Relaxed structures from a DFT study of C substituting for Si at the Σ5 (310)[001] symmetric tilt grain boundary in fluorite NiSi2

They can include metastable forms and reference structures, such as a clean host or a free molecule. Learned potentials proposed many of the starting structures, and made any amorphous part.

A periodic cell (1 C, 56 Ni and 111 Si atoms), relaxed in r2SCAN with the first 26 atoms held:
168
Lattice="5.3861 8.5162 0 -5.3861 8.5162 0 0 0 24.5604" pbc="T T T"
Ni -2.555 5.174 0.981
Ni 2.831 5.174 0.981
Si -3.897 9 1.099
Si 1.489 9.001 1.099
Si -1.43 9.138 1.162
Si 3.956 9.138 1.162
Ni 0.074 2.162 1.95
Ni 0.074 10.678 1.95
Ni -0.148 6.167 22.592
Ni -0.148 14.683 22.592
Si -3.992 10.443 22.722
Si 1.394 10.443 22.722
Si -1.388 10.543 22.737
Si 3.998 10.544 22.737
Si -1.474 4.523 23.595
Si -1.474 13.039 23.595
Si 1.407 4.787 23.678
Ni -2.56 8.873 23.684
Ni 2.826 8.874 23.684
Si 1.407 13.303 23.678
Ni -4.142 7.049 24.383
Si -1.248 7.027 24.362
Ni 1.244 7.049 24.383
Si 4.138 7.027 24.362
Si 0.133 2.947 24.469
Si 0.133 11.463 24.469
Si -3.947 6.649 2.031
Si 1.445 6.651 2.034
Si -1.284 6.656 2.143
Si 4.094 6.664 2.143
Si -1.276 3.999 2.621
Si 1.477 3.998 2.646
Si -1.285 12.513 2.641
Si 1.475 12.52 2.628
Ni -2.598 8.31 3.023
Ni 2.783 8.317 3.017
Ni 0.11 5.71 3.653
Si -3.958 10.026 3.687
Si -1.243 10.026 3.716
Si 1.429 10.028 3.681
Si 4.15 10.019 3.713
Ni 0.094 14.237 3.654
Ni -2.602 11.735 4.515
Ni 2.801 11.741 4.459
Si -3.965 7.415 4.591
Si -1.21 7.436 4.62
Si 1.424 7.417 4.592
Si 4.153 7.442 4.625
Si -1.241 4.873 5.332
Si -1.259 13.415 5.349
Si 1.469 13.396 5.313
Ni 0.114 0.628 5.422
Si 1.454 4.897 5.368
Ni 0.117 9.145 5.418
Si 1.459 2.338 6.222
Si -1.242 2.356 6.181
Si -1.251 10.844 6.206
Si 1.487 10.849 6.169
Ni -2.572 6.556 6.255
Ni 2.783 6.579 6.266
Ni 0.103 4.034 7.02
Ni 0.126 12.53 6.966
Si -3.898 8.286 7.071
Si -1.259 8.301 7.092
Si 1.462 8.29 7.129
Si 4.147 8.268 7.128
Ni -2.585 9.99 7.917
Ni 2.842 10.01 7.856
Si -1.223 14.23 7.948
Si 1.445 14.196 7.909
Si -1.204 5.712 7.962
Si 1.433 5.761 8.014
Si 1.446 3.201 8.739
Ni 0.041 7.494 8.734
Si -1.234 11.716 8.679
Si 1.464 11.675 8.688
Ni 0.169 15.922 8.677
Si -1.203 3.15 8.775
Ni -2.576 4.812 9.565
Ni 2.829 4.808 9.557
Si -3.957 9.09 9.59
Si 1.472 9.135 9.583
Si 4.187 9.106 9.671
Si -1.266 9.145 9.771
Ni 0.121 10.919 10.293
Ni 0.159 2.332 10.407
Si -3.95 6.521 10.421
Si -1.306 6.614 10.419
Si 3.46 6.436 10.943
Si 1.524 4.169 11.307
Ni 2.781 8.611 11.31
Si 1.502 12.494 11.297
Ni -2.756 8.164 11.382
Si -1.36 12.318 11.399
Si -1.421 3.66 11.481
Si -3.634 10.27 11.905
Si -0.18 5.518 12.147
Ni -1.282 10.037 12.082
Si 1.118 10.033 12.103
Si 0.003 14.136 12.188
C 2.729 7.004 12.524
Ni -0.294 1.037 12.629
Si -4.112 7.923 13.348
Si -1.546 8.025 13.349
Ni 2.508 11.839 13.295
Ni -2.731 11.919 13.31
Si 1.363 7.792 13.426
Si 3.982 7.857 13.58
Ni -0.188 6.317 14.226
Si 1.172 1.889 14.294
Si -1.422 10.37 14.32
Si 3.897 10.381 14.32
Ni 0.018 14.731 14.338
Si 1.276 10.347 14.429
Si -1.518 4.498 14.932
Si 1.264 4.514 14.879
Si -1.435 12.99 14.962
Si 1.307 12.963 15.015
Ni -2.849 8.746 15.228
Ni 2.579 8.684 15.289
Ni -0.121 2.817 15.946
Si -4.117 7.014 16.016
Si -1.478 7.025 15.961
Si 1.197 6.977 15.966
Si 3.977 6.98 15.976
Ni -0.086 11.254 15.989
Ni -2.778 5.303 16.842
Ni 2.59 5.302 16.774
Si -1.45 9.579 16.842
Si -4.178 9.614 16.853
Si 1.238 9.557 16.92
Si 3.955 9.615 16.852
Si -1.436 3.639 17.631
Si 1.254 3.632 17.603
Si -1.453 12.148 17.602
Si 1.264 12.141 17.625
Ni -0.133 7.873 17.702
Ni -0.114 16.416 17.702
Si -1.461 6.183 18.515
Si 1.258 6.189 18.481
Si 3.912 6.194 18.489
Ni -2.782 10.458 18.526
Si 1.258 14.72 18.501
Ni 2.621 10.465 18.551
Ni -0.076 4.486 19.299
Ni -0.103 13.012 19.279
Si -4.136 8.762 19.378
Si -1.439 8.763 19.387
Si 1.244 8.756 19.375
Si 3.959 8.764 19.397
Si -1.405 2.817 20.201
Si 1.266 2.824 20.194
Ni -2.815 7.084 20.213
Ni 2.57 7.081 20.2
Si -1.417 11.332 20.185
Si 1.258 11.349 20.193
Si -1.446 5.364 20.974
Si 1.247 5.35 20.999
Ni -0.05 9.641 21.046
Si -1.451 13.88 20.973
Si 1.239 13.868 20.994
Ni -0.042 1.12 21.058
Ni -2.774 12.213 21.838
Ni 2.608 12.219 21.836
Si -1.422 7.943 21.879
Si 3.963 7.94 21.874
Si -4.08 7.909 22.089
Si 1.303 7.909 22.084

A periodic cell (56 Ni and 112 Si atoms), relaxed in r2SCAN with the first 26 atoms held:
168
Lattice="5.3861 8.5162 0 -5.3861 8.5162 0 0 0 24.5604" pbc="T T T"
Ni -2.555 5.174 0.981
Ni 2.831 5.174 0.981
Si -3.897 9 1.099
Si 1.489 9.001 1.099
Si -1.43 9.138 1.162
Si 3.956 9.138 1.162
Ni 0.074 2.162 1.95
Ni 0.074 10.678 1.95
Ni -0.148 6.167 22.592
Ni -0.148 14.683 22.592
Si -3.992 10.443 22.722
Si 1.394 10.443 22.722
Si -1.388 10.543 22.737
Si 3.998 10.544 22.737
Si -1.474 4.523 23.595
Si -1.474 13.039 23.595
Si 1.407 4.787 23.678
Ni -2.56 8.873 23.684
Ni 2.826 8.874 23.684
Si 1.407 13.303 23.678
Ni -4.142 7.049 24.383
Si -1.248 7.027 24.362
Ni 1.244 7.049 24.383
Si 4.138 7.027 24.362
Si 0.133 2.947 24.469
Si 0.133 11.463 24.469
Si -3.943 6.649 2.03
Si 1.439 6.648 2.031
Si -1.29 6.657 2.142
Si 4.097 6.659 2.139
Si -1.285 3.991 2.632
Si 1.475 3.996 2.638
Si -1.285 12.509 2.631
Si 1.476 12.511 2.639
Ni -2.595 8.311 3.024
Ni 2.787 8.312 3.021
Ni 0.096 5.714 3.657
Si -3.963 10.016 3.687
Si -1.234 10.017 3.72
Si 1.423 10.018 3.688
Si 4.15 10.017 3.72
Ni 0.101 14.234 3.652
Ni -2.599 11.724 4.501
Ni 2.788 11.723 4.506
Si -3.963 7.413 4.588
Si -1.224 7.434 4.627
Si 1.42 7.413 4.586
Si 4.16 7.433 4.621
Si -1.254 4.872 5.333
Si 1.448 4.872 5.327
Si -1.254 13.39 5.319
Si 1.451 13.393 5.325
Ni 0.114 0.617 5.434
Ni 0.119 9.136 5.438
Si -1.254 2.318 6.212
Si -3.914 10.835 6.209
Si -1.262 10.832 6.205
Si 1.482 10.829 6.217
Ni -2.596 6.561 6.272
Ni 2.786 6.555 6.258
Ni 0.1 4.013 7.011
Ni 0.101 12.529 6.996
Si -3.943 8.26 7.109
Si -1.237 8.271 7.117
Si 1.463 8.271 7.11
Si 4.146 8.258 7.109
Si -1.23 5.686 7.92
Si 1.431 5.692 7.91
Ni 2.843 9.948 7.933
Ni -2.577 9.954 7.925
Si -1.245 14.193 7.911
Si 1.432 14.196 7.914
Si 1.451 3.156 8.706
Si -1.241 11.684 8.711
Si 1.473 11.667 8.688
Si -1.208 3.136 8.76
Ni 0.101 7.4 8.77
Ni 0.068 15.887 8.771
Ni -2.574 4.805 9.556
Ni 2.787 4.833 9.568
Si -3.948 9.067 9.589
Si 1.48 9.103 9.623
Si -1.264 9.113 9.758
Si 4.149 9.114 9.81
Ni 0.158 10.866 10.298
Ni 0.172 2.324 10.389
Si -1.332 6.564 10.42
Si -3.956 6.477 10.451
Si 1.448 6.554 10.472
Si 4.046 6.589 10.467
Si 1.502 4.048 11.326
Si 1.527 12.482 11.308
Si -1.344 3.736 11.44
Ni -2.736 8.112 11.371
Ni 2.683 8.223 11.439
Si -1.378 12.283 11.385
Si -3.678 10.151 11.919
Ni -1.281 10.019 12.077
Si 1.161 9.993 12.102
Si -0.064 5.619 12.191
Si -0.055 14.065 12.203
Ni -0.446 1.071 12.536
Si -4.13 7.947 13.329
Ni -2.789 11.89 13.294
Ni 2.59 11.866 13.261
Si -1.542 8.032 13.369
Si 1.42 7.928 13.452
Si 3.861 7.878 13.479
Ni -0.082 6.379 14.234
Si 1.125 1.869 14.278
Si -1.439 10.382 14.311
Ni -0.082 14.777 14.27
Si 1.319 10.376 14.422
Si 3.921 10.394 14.353
Si -1.474 4.532 14.91
Si 1.28 4.528 14.919
Si 1.295 13.01 14.943
Si -1.467 12.993 14.951
Ni -2.876 8.746 15.217
Ni 2.609 8.719 15.326
Si -1.468 7.048 15.938
Ni -0.084 11.266 15.947
Ni -0.099 2.835 15.955
Si -4.156 7.015 15.979
Si 1.231 7.017 16.004
Si 3.977 7.01 15.984
Ni -2.783 5.32 16.785
Ni 2.608 5.314 16.782
Si -1.459 9.594 16.825
Si -4.163 9.624 16.869
Si 1.231 9.583 16.922
Si 3.983 9.636 16.871
Si 1.266 3.646 17.61
Si -1.443 3.659 17.62
Si -1.436 12.154 17.597
Si 1.268 12.153 17.598
Ni -0.142 7.891 17.698
Ni -0.099 16.424 17.708
Si -1.471 6.194 18.495
Si 1.258 6.204 18.48
Si 3.925 6.205 18.492
Ni -2.767 10.473 18.53
Ni 2.622 10.479 18.547
Si 1.27 14.727 18.485
Ni -0.084 4.502 19.288
Ni -0.085 13.018 19.268
Si -4.125 8.771 19.379
Si -1.437 8.771 19.391
Si 1.245 8.768 19.373
Si 3.961 8.772 19.395
Si -1.404 2.826 20.199
Si 1.266 2.835 20.189
Ni -2.812 7.085 20.209
Ni 2.57 7.088 20.195
Si -1.406 11.341 20.186
Si 1.262 11.355 20.195
Si -1.447 5.368 20.972
Si 1.246 5.357 20.996
Si -1.447 13.884 20.965
Si 1.244 13.871 20.992
Ni -0.04 1.127 21.054
Ni -0.045 9.645 21.05
Ni -2.772 12.219 21.834
Ni 2.61 12.221 21.839
Si -1.42 7.945 21.875
Si 3.964 7.944 21.873
Si -4.08 7.91 22.085
Si 1.305 7.91 22.084

A periodic cell (1 C, 56 Ni and 111 Si atoms), relaxed in r2SCAN with the first 26 atoms held:
168
Lattice="5.3861 8.5162 0 -5.3861 8.5162 0 0 0 24.5604" pbc="T T T"
Ni -2.555 5.174 0.981
Ni 2.831 5.174 0.981
Si -3.897 9 1.099
Si 1.489 9.001 1.099
Si -1.43 9.138 1.162
Si 3.956 9.138 1.162
Ni 0.074 2.162 1.95
Ni 0.074 10.678 1.95
Ni -0.148 6.167 22.592
Ni -0.148 14.683 22.592
Si -3.992 10.443 22.722
Si 1.394 10.443 22.722
Si -1.388 10.543 22.737
Si 3.998 10.544 22.737
Si -1.474 4.523 23.595
Si -1.474 13.039 23.595
Si 1.407 4.787 23.678
Ni -2.56 8.873 23.684
Ni 2.826 8.874 23.684
Si 1.407 13.303 23.678
Ni -4.142 7.049 24.383
Si -1.248 7.027 24.362
Ni 1.244 7.049 24.383
Si 4.138 7.027 24.362
Si 0.133 2.947 24.469
Si 0.133 11.463 24.469
Si -3.949 6.641 2.03
Si 1.44 6.643 2.022
Si 4.101 6.646 2.135
Si -1.293 6.662 2.132
Si -1.291 3.98 2.625
Si 1.484 3.981 2.643
Si -1.289 12.496 2.631
Si 1.466 12.504 2.622
Ni -2.605 8.311 3.015
Ni 2.788 8.295 3.006
Ni 0.097 5.698 3.618
Ni 0.092 14.213 3.647
Si -3.964 10.015 3.725
Si -1.232 9.998 3.725
Si 1.413 9.985 3.682
Si 4.143 9.998 3.705
Ni -2.582 11.704 4.493
Ni 2.763 11.698 4.456
Si -3.981 7.406 4.572
Si -1.227 7.409 4.603
Si 1.428 7.373 4.57
Si 4.152 7.412 4.612
Si 1.446 4.839 5.316
Si -1.28 4.86 5.267
Si -1.248 13.356 5.332
Si 1.449 13.361 5.31
Ni 0.096 0.596 5.417
Ni 0.124 9.078 5.427
Si -1.265 2.294 6.15
Ni -2.617 6.547 6.216
Ni 2.783 6.528 6.24
Si -1.271 10.792 6.22
Si 1.482 10.781 6.191
Si 1.468 2.321 6.29
Ni 0.036 4.024 6.904
Ni 0.135 12.468 6.984
Si -3.943 8.25 7.091
Si -1.219 8.207 7.112
Si 1.448 8.196 7.125
Si 4.16 8.204 7.104
Si 1.424 5.574 7.919
Si -1.215 5.699 7.856
Ni -2.529 9.855 7.9
Ni 2.829 9.906 7.895
Si -1.236 14.122 7.871
Si 1.484 14.128 7.891
Si -1.106 3.061 8.609
Si 1.508 11.644 8.691
Si -1.318 11.651 8.703
Ni 0.113 15.772 8.732
Ni 0.101 7.361 8.82
Ni -2.495 4.799 9.528
Si -3.913 9.002 9.548
Ni 2.846 4.876 9.551
Si 1.458 9.099 9.613
Si 4.104 8.963 9.683
Si -1.271 9.115 9.761
C -0.753 3.835 10.281
Ni 0.161 10.879 10.29
Ni 0.104 2.012 10.37
Si -3.873 6.474 10.441
Si -1.293 6.531 10.524
Si 1.471 6.503 10.485
Si 4.047 6.581 10.477
Si 1.185 4.008 10.755
Si -1.397 12.325 11.323
Si 1.537 12.516 11.295
Ni -2.708 8.142 11.39
Ni 2.641 8.217 11.442
Si -3.588 10.326 11.83
Si -1.123 3.279 12.044
Si 1.152 10.026 12.101
Ni -1.278 10.063 12.071
Si -0.02 14.123 12.196
Si -0.022 5.429 12.277
Ni -0.212 1.147 12.732
Ni 2.437 11.912 13.326
Ni -2.681 11.959 13.318
Si 1.425 7.949 13.444
Si -4.08 7.962 13.368
Si -1.526 8.054 13.369
Si 3.902 7.948 13.462
Si 1.234 1.959 14.303
Ni -0.067 6.404 14.256
Si -1.424 10.4 14.315
Ni -0.069 14.812 14.285
Si 1.268 10.36 14.44
Si 3.885 10.438 14.362
Si -1.51 4.581 14.927
Si 1.315 4.563 14.905
Si -1.436 13.035 14.973
Si 1.252 13.043 15.005
Ni -2.821 8.782 15.245
Ni 2.602 8.738 15.326
Ni -0.104 2.882 15.934
Si 1.235 7.039 16.022
Si 3.976 7.037 15.972
Si -4.141 7.064 15.972
Si -1.442 7.076 15.967
Ni -0.093 11.283 15.987
Ni 2.615 5.337 16.789
Ni -2.787 5.362 16.803
Si -1.443 9.613 16.863
Si 1.238 9.6 16.935
Si -4.167 9.656 16.85
Si 3.986 9.664 16.863
Si -1.439 3.69 17.621
Si 1.26 3.673 17.61
Si -1.448 12.172 17.613
Si 1.274 12.178 17.609
Ni -0.122 7.91 17.734
Ni -0.099 16.45 17.701
Si -1.466 6.216 18.51
Si 1.266 6.216 18.492
Si 3.934 6.226 18.492
Ni -2.787 10.492 18.536
Ni 2.632 10.502 18.549
Si 1.263 14.753 18.493
Ni -0.082 4.518 19.296
Ni -0.084 13.033 19.273
Si -4.128 8.784 19.381
Si -1.444 8.79 19.399
Si 1.261 8.787 19.389
Si 3.962 8.787 19.396
Si -1.399 2.839 20.203
Si 1.257 2.845 20.198
Ni -2.815 7.1 20.217
Ni 2.581 7.099 20.202
Si -1.408 11.354 20.187
Si 1.262 11.367 20.196
Si -1.451 5.377 20.975
Si 1.252 5.367 20.999
Si -1.448 13.89 20.969
Si 1.247 13.88 20.995
Ni -0.042 1.132 21.058
Ni -0.047 9.657 21.052
Ni -2.773 12.223 21.836
Ni 2.61 12.225 21.841
Si 3.971 7.95 21.878
Si -1.416 7.951 21.879
Si -4.083 7.914 22.089
Si 1.303 7.913 22.084

A slab (1 C, 56 Ni and 111 Si atoms), relaxed in r2SCAN with the first 26 atoms held:
168
Lattice="5.3861 8.5162 0 -5.3861 8.5162 0 0 0 37.64" pbc="T T F"
Ni -0.23 6.217 18.13
Ni -0.23 14.733 18.13
Si -4.056 10.479 18.212
Si 1.33 10.479 18.212
Si -1.439 10.577 18.234
Si 3.947 10.577 18.234
Si -1.525 4.531 19.101
Si -1.525 13.046 19.101
Si 1.354 4.805 19.171
Ni -2.628 8.946 19.198
Ni 2.758 8.946 19.198
Si 1.354 13.321 19.171
Ni -4.043 7.02 19.839
Si -1.496 6.996 19.829
Ni 1.343 7.019 19.839
Si 3.89 6.996 19.829
Si 0.082 2.97 19.974
Si 0.082 11.487 19.974
Ni -2.606 5.163 21.07
Ni 2.78 5.162 21.07
Si -3.947 8.991 21.174
Si 1.439 8.991 21.174
Si -1.452 9.127 21.224
Si 3.934 9.127 21.224
Ni 0.034 2.175 22.011
Ni 0.034 10.691 22.011
Si 2.555 12.832 6.579
Si -3.728 11.105 7.24
C 2.435 4.339 7.358
Si -0.895 3.325 7.548
Si 0.645 11.687 7.478
Si -1.226 13.242 8.006
Ni -0.06 1.184 8.093
Si 0.863 4.975 8.107
Si -2.824 6.134 8.073
Ni -0.065 9.615 8.213
Si 1.34 7.951 8.84
Si 3.82 7.975 8.752
Si -4.3 7.847 8.876
Si -1.36 7.865 8.88
Ni 2.567 12.396 8.994
Ni -2.862 11.993 9.199
Si 1.261 10.579 9.721
Si 3.923 10.56 9.681
Ni -0.362 14.721 9.703
Ni 0.067 6.245 9.828
Si -1.483 10.345 9.793
Si -4.18 10.347 9.85
Si -1.419 4.576 10.621
Si 1.132 13.087 10.586
Si 1.208 4.479 10.709
Ni -2.86 8.628 10.65
Ni 2.596 8.913 10.665
Si -1.489 12.988 10.658
Si -4.272 6.991 11.385
Si -1.428 7.024 11.417
Si 3.866 7.124 11.412
Ni -0.144 2.773 11.527
Si 1.286 7.155 11.458
Ni -0.127 11.293 11.512
Ni -2.847 5.379 12.335
Si -4.168 9.58 12.319
Si -1.497 9.589 12.277
Si 1.229 9.645 12.348
Ni 2.571 5.422 12.374
Si 3.906 9.642 12.362
Si -1.505 3.665 13.144
Ni -0.156 16.421 13.148
Si 1.226 3.685 13.154
Ni -0.137 7.927 13.151
Si -1.477 12.199 13.15
Si 1.223 12.178 13.15
Si -1.511 6.258 14.008
Si 1.207 6.261 14.031
Si 3.895 6.252 14.043
Ni -2.813 10.496 13.991
Si 1.217 14.768 14.015
Ni 2.565 10.492 14.062
Ni -0.146 4.54 14.797
Si -4.184 8.799 14.843
Ni -0.125 13.049 14.815
Si -1.464 8.804 14.865
Si 1.195 8.802 14.866
Si 3.919 8.795 14.875
Si -1.46 2.858 15.704
Si 1.213 2.857 15.68
Ni -2.858 7.147 15.727
Ni 2.523 7.142 15.734
Si -1.461 11.364 15.685
Si 1.212 11.375 15.71
Ni -0.091 1.149 16.537
Si -1.503 5.411 16.483
Si 1.178 5.407 16.517
Ni -0.103 9.666 16.549
Si -1.5 13.922 16.487
Si 1.188 13.928 16.523
Ni -2.833 12.249 17.322
Ni 2.556 12.258 17.341
Si -1.476 7.997 17.392
Si 3.915 7.999 17.393
Si -4.133 7.941 17.602
Si 1.248 7.941 17.603
Si -4.004 6.656 22.083
Si 1.382 6.656 22.082
Si -1.302 6.675 22.177
Si 4.084 6.675 22.176
Si -1.336 3.991 22.71
Si 1.429 3.996 22.71
Si -1.335 12.507 22.71
Si 1.429 12.513 22.71
Ni -2.646 8.306 23.074
Ni 2.74 8.305 23.074
Ni 0.049 5.702 23.705
Si -4.003 10.02 23.746
Si 1.382 10.019 23.746
Ni 0.049 14.218 23.705
Si -1.296 10.024 23.769
Si 4.09 10.023 23.768
Si -4.014 7.398 24.641
Si 1.372 7.399 24.641
Ni -2.652 11.719 24.561
Ni 2.734 11.718 24.56
Si -1.279 7.412 24.669
Si 4.107 7.412 24.669
Ni 0.054 0.622 25.442
Si 1.382 4.848 25.398
Si -1.29 4.85 25.393
Ni 0.053 9.138 25.443
Si -1.29 13.367 25.393
Si 1.382 13.364 25.398
Si -1.314 2.312 26.279
Si 1.407 2.313 26.28
Ni -2.65 6.514 26.29
Ni 2.736 6.515 26.29
Si -1.314 10.829 26.28
Si 1.407 10.829 26.28
Ni 0.043 3.987 27.087
Si -3.963 8.263 27.103
Si -1.33 8.263 27.104
Si 1.423 8.263 27.103
Si 4.057 8.264 27.104
Ni 0.044 12.503 27.087
Ni -2.644 9.939 27.924
Ni 2.743 9.939 27.924
Si -1.294 5.667 27.983
Si 1.382 5.667 27.983
Si -1.294 14.184 27.983
Si 1.382 14.183 27.983
Ni 0.044 7.408 28.638
Ni 0.044 15.924 28.638
Si -1.334 3.153 28.884
Si 1.425 3.151 28.878
Si -1.334 11.669 28.884
Si 1.425 11.667 28.878
Ni -2.65 4.888 29.62
Ni 2.736 4.888 29.619
Si -3.997 9.031 29.715
Si -1.297 9.032 29.721
Si 1.389 9.031 29.714
Si 4.09 9.033 29.721
Ni 0.048 2.179 30.316
Ni 0.048 10.696 30.316
Si -1.157 6.486 30.468
Si 1.246 6.484 30.469
Si -1.157 15.002 30.468
Si 1.246 15 30.469
Ni -2.649 7.995 31.14
Ni 2.737 7.995 31.139

A slab (56 Ni and 112 Si atoms), relaxed in r2SCAN with the first 26 atoms held:
168
Lattice="5.3861 8.5162 0 -5.3861 8.5162 0 0 0 37.64" pbc="T T F"
Ni -0.23 6.217 18.13
Ni -0.23 14.733 18.13
Si -4.056 10.479 18.212
Si 1.33 10.479 18.212
Si -1.439 10.577 18.234
Si 3.947 10.577 18.234
Si -1.525 4.531 19.101
Si -1.525 13.046 19.101
Si 1.354 4.805 19.171
Ni -2.628 8.946 19.198
Ni 2.758 8.946 19.198
Si 1.354 13.321 19.171
Ni -4.043 7.02 19.839
Si -1.496 6.996 19.829
Ni 1.343 7.019 19.839
Si 3.89 6.996 19.829
Si 0.082 2.97 19.974
Si 0.082 11.487 19.974
Ni -2.606 5.163 21.07
Ni 2.78 5.162 21.07
Si -3.947 8.991 21.174
Si 1.439 8.991 21.174
Si -1.452 9.127 21.224
Si 3.934 9.127 21.224
Ni 0.034 2.175 22.011
Ni 0.034 10.691 22.011
Si 2.559 12.801 6.596
Si 2.513 4.518 6.666
Si 1.385 2.489 7.263
Si 0.713 11.655 7.541
Si -0.962 3.254 7.589
Si 0.74 4.954 8.089
Si -2.811 6.077 8.124
Si -1 13.258 8.094
Ni -0.131 1.089 8.165
Ni -0.035 9.575 8.228
Si 3.807 7.915 8.831
Si -4.271 7.828 8.889
Si -1.379 7.864 8.886
Si 1.347 7.906 8.878
Ni -2.853 12.057 8.994
Ni 2.579 12.34 9.043
Si -1.501 10.384 9.724
Si 3.906 10.512 9.747
Ni 0.019 6.223 9.849
Si -4.158 10.391 9.806
Si 1.265 10.535 9.755
Ni -0.297 14.712 9.78
Si 1.234 4.459 10.625
Ni -2.86 8.67 10.642
Si -1.511 12.964 10.607
Si 1.149 13.068 10.617
Si -1.424 4.562 10.651
Ni 2.573 8.883 10.724
Si -4.243 7.011 11.417
Si -1.451 7.034 11.424
Si 3.873 7.114 11.441
Ni -0.106 2.777 11.519
Si 1.264 7.129 11.466
Ni -0.158 11.285 11.497
Ni 2.567 5.391 12.338
Si -4.163 9.581 12.325
Si -1.501 9.588 12.278
Ni -2.842 5.383 12.361
Si 1.2 9.642 12.363
Si 3.923 9.647 12.361
Si -1.486 3.669 13.139
Si -1.485 12.187 13.149
Si 1.209 12.178 13.138
Si 1.232 3.678 13.155
Ni -0.151 7.918 13.165
Ni -0.151 16.427 13.17
Si 1.208 6.249 14.011
Si 3.889 6.243 14.022
Si -1.511 6.254 14.026
Ni -2.811 10.487 14.005
Ni 2.567 10.504 14.048
Si 1.215 14.768 14.028
Ni -0.138 4.536 14.804
Ni -0.132 13.046 14.81
Si -4.184 8.798 14.855
Si -1.468 8.798 14.872
Si 1.197 8.805 14.858
Si 3.914 8.801 14.877
Si -1.461 2.858 15.702
Si 1.212 2.856 15.684
Ni -2.861 7.145 15.739
Ni 2.522 7.137 15.718
Si -1.459 11.362 15.688
Si 1.213 11.377 15.706
Ni -0.096 1.151 16.541
Si -1.501 5.409 16.486
Si 1.18 5.407 16.518
Ni -0.097 9.666 16.547
Si -1.502 13.923 16.483
Si 1.185 13.925 16.522
Ni -2.832 12.25 17.323
Ni 2.555 12.258 17.339
Si -1.473 7.998 17.394
Si 3.911 7.995 17.387
Si -4.135 7.942 17.603
Si 1.249 7.938 17.598
Si -4.003 6.657 22.083
Si 1.383 6.657 22.082
Si -1.302 6.676 22.177
Si 4.084 6.675 22.177
Si -1.335 3.992 22.71
Si 1.429 3.997 22.71
Si -1.335 12.508 22.71
Si 1.429 12.514 22.71
Ni -2.645 8.308 23.075
Ni 2.74 8.307 23.074
Ni 0.05 5.704 23.705
Si -4.002 10.022 23.746
Si 1.383 10.022 23.746
Ni 0.05 14.22 23.705
Si -1.296 10.026 23.769
Si 4.09 10.025 23.768
Si -4.013 7.401 24.642
Si 1.373 7.402 24.641
Ni -2.651 11.721 24.561
Ni 2.735 11.721 24.561
Si -1.278 7.415 24.669
Si 4.108 7.415 24.669
Ni 0.055 0.625 25.443
Si -1.29 4.854 25.393
Si 1.383 4.852 25.399
Ni 0.054 9.141 25.444
Si -1.29 13.37 25.394
Si 1.383 13.368 25.399
Si -1.313 2.316 26.28
Si 1.408 2.317 26.28
Ni -2.649 6.518 26.291
Ni 2.737 6.519 26.291
Si -1.313 10.833 26.28
Si 1.408 10.833 26.28
Ni 0.045 3.991 27.088
Si -3.962 8.268 27.104
Si -1.328 8.268 27.105
Si 1.424 8.268 27.104
Si 4.058 8.268 27.105
Ni 0.045 12.508 27.088
Ni -2.642 9.944 27.925
Ni 2.744 9.944 27.925
Si -1.292 5.672 27.984
Si 1.383 5.672 27.983
Si -1.292 14.188 27.984
Si 1.383 14.188 27.984
Ni 0.045 7.413 28.639
Ni 0.045 15.929 28.639
Si -1.333 3.159 28.885
Si 1.427 3.156 28.879
Si -1.333 11.675 28.885
Si 1.427 11.672 28.879
Ni -2.648 4.893 29.621
Ni 2.738 4.893 29.62
Si -3.996 9.036 29.715
Si -1.295 9.038 29.721
Si 1.39 9.036 29.715
Si 4.091 9.038 29.721
Ni 0.049 2.185 30.317
Ni 0.049 10.701 30.317
Si -1.155 6.491 30.469
Si 1.248 6.489 30.47
Si -1.156 15.007 30.469
Si 1.247 15.005 30.47
Ni -2.648 8 31.14
Ni 2.738 8.001 31.14
